Relaxed structures from a DFT study of the aqueous cleavage of the Ge-O bond of GeH(GeH3)2-OH (a cluster model of germanium) by HF; 3 further explicit waters

They can include metastable forms and fragments. Learned potentials proposed many of the starting structures.

The reactants' complex (1 F, 3 Ge, 15 H and 4 O atoms, singlet), relaxed in B3LYP-D4 in a continuum of water:
23
pbc="F F F"
Ge -0.572 2.376 0.296
Ge 1.423 1.054 -0.198
Ge 1.494 0.142 -2.461
O 1.479 -0.407 0.968
F 0.267 -0.314 3.001
O -2.255 -0.521 1.995
O -1.794 -1.309 -0.597
O 0.561 -2.609 -0.231
H -0.369 3.787 -0.292
H -1.81 1.741 -0.361
H -0.804 2.495 1.814
H 2.715 1.806 0.189
H 0.099 -0.377 -2.856
H 1.905 1.263 -3.436
H 2.512 -1.011 -2.552
H 1.195 -1.253 0.513
H -1.371 -0.415 2.414
H -1.98 -0.993 0.323
H -2.637 0.37 1.999
H 0.986 -2.764 -1.088
H -1.545 -0.508 -1.085
H -0.323 -2.208 -0.444
H 0.823 -0.342 2.089

The products' complex (1 F, 3 Ge, 15 H and 4 O atoms, singlet), relaxed in B3LYP-D4 in a continuum of water:
23
pbc="F F F"
Ge 2.929 -0.307 -0.962
Ge 1.19 1.319 -1.5
Ge -1.07 0.497 -1.914
O 0.446 0.824 1.022
F 1.698 1.827 -3.216
O 0.36 -1.847 1.421
O -2.235 1.052 1.617
O -2.371 -1.702 1.656
H 3.565 0 0.408
H 2.319 -1.722 -0.92
H 4.025 -0.273 -2.047
H 1.309 2.695 -0.818
H -2.127 1.515 -1.442
H -1.248 0.265 -3.429
H -1.29 -0.835 -1.177
H 0.503 -0.153 1.197
H 1.087 1.236 1.62
H -0.625 -1.911 1.49
H 0.59 -2.264 0.577
H -1.27 1.084 1.408
H -2.667 1.393 0.818
H -2.704 -1.984 2.521
H -2.417 -0.713 1.671

An intermediate (1 F, 3 Ge, 15 H and 4 O atoms, singlet), relaxed in B3LYP-D4 in a continuum of water:
23
pbc="F F F"
Ge 0.858 0.028 1.774
Ge -0.572 -0.985 0.079
Ge -0.645 -3.414 -0.093
O 1.558 -1.214 -1.239
F -2.251 -0.64 0.905
O 1.823 1.424 -1.809
O -0.233 2.903 -0.719
O -2.199 2.078 1.055
H 1.456 1.361 1.289
H 2.011 -0.942 2.102
H 0.037 0.279 3.054
H -0.878 -0.188 -1.198
H -0.869 -3.845 -1.555
H -1.79 -3.97 0.777
H 0.691 -4.001 0.401
H 2.317 -1.488 -0.702
H -1.923 2.307 1.955
H 1.78 1.596 -2.762
H 1.726 -0.262 -1.47
H 1.056 1.916 -1.424
H -0.729 3.392 -1.392
H -2.303 1.101 1.067
H -0.92 2.564 -0.094
